Relaxed structures: In0.625Ga0.375As0.25P0.75/In0.6875Al0.3125As on InP(001)

Each layer is strained to the substrate's lattice, and an alloy is one quasirandom cell.

A superlattice of the two layers (Al6As31Ga7In35P17), relaxed in r2SCAN:
96
Lattice="8.3226 0 0 0 8.3226 0 0 0 35.0004" pbc="T T T"
Ga 0.002 4.166 0.675
In 4.149 4.168 0.698
In 4.201 8.317 0.697
In 8.285 8.317 0.723
P 1.966 4.176 2.049
P 6.348 4.177 2.021
As 2.096 8.302 2.207
P 6.228 8.303 2.2
In 6.237 2.137 3.534
In 2.083 2.165 3.592
In 6.241 6.179 3.603
In 2.078 6.149 3.663
P 4.178 2.207 5.008
As 8.302 2.093 5.109
P 4.178 6.107 5.102
As 8.301 6.231 5.215
In 4.201 0.036 6.383
Ga 4.175 4.112 6.41
Ga 8.272 0.049 6.473
Ga 8.311 4.114 6.487
P 2.091 4.062 7.684
P 6.233 4.062 7.691
As 1.985 0.098 7.815
P 6.334 0.105 7.819
Ga 6.274 2.142 9.086
Ga 2.055 2.177 9.124
In 2.046 6.153 9.141
In 6.283 6.192 9.097
P 4.177 2.118 10.298
P 8.312 2.228 10.436
P 4.179 6.224 10.475
P 8.31 6.104 10.618
In 8.285 0.049 11.817
In 4.201 0.057 11.777
In 4.176 4.121 11.867
Ga 8.309 4.12 11.934
P 2.013 4.134 13.247
As 2.098 0.019 13.278
P 6.225 0.022 13.279
P 6.313 4.134 13.274
In 2.12 6.199 14.744
In 6.205 6.248 14.713
In 2.126 2.117 14.786
In 6.199 2.07 14.759
As 8.316 6.25 16.232
P 4.168 1.993 16.293
As 8.318 2.069 16.252
P 4.17 6.327 16.261
In 4.172 4.165 17.649
Al 4.159 8.317 17.615
In 8.317 4.16 17.756
In 0.009 8.32 17.801
As 6.086 0.009 19.147
As 6.212 4.15 19.237
As 2.115 4.161 19.231
As 2.242 8.321 19.166
In 6.187 6.257 20.723
In 2.141 2.071 20.766
In 6.182 2.063 20.768
In 2.143 6.25 20.761
As 8.307 6.256 22.215
As 0 2.069 22.254
As 4.162 2.18 22.413
As 4.187 6.14 22.371
Al 4.181 4.18 23.824
In 8.295 4.181 23.799
In 4.184 8.303 23.814
In 8.294 8.305 23.797
As 2.184 4.266 25.236
As 6.13 4.162 25.332
As 2.075 8.221 25.304
As 6.242 0.001 25.4
In 2.122 2.09 26.695
Al 6.202 2.085 26.701
Al 2.117 6.238 26.696
Al 6.206 6.239 26.699
As 8.223 2.1 28.049
As 0.001 6.221 27.958
As 4.161 6.345 28.102
As 4.264 1.977 28.196
In 8.303 8.298 29.546
In 4.174 4.183 29.594
In 8.307 4.185 29.576
Al 4.181 8.3 29.62
As 2.151 8.32 31.019
As 2.07 4.158 31.109
As 6.25 4.177 31.134
As 6.171 8.299 31.064
In 2.064 2.059 32.636
In 6.257 2.071 32.636
In 2.063 6.258 32.63
In 6.26 6.246 32.669
As 4.162 2.075 34.163
As 8.32 2.154 34.243
As 0.008 6.167 34.242
As 4.152 6.245 34.159
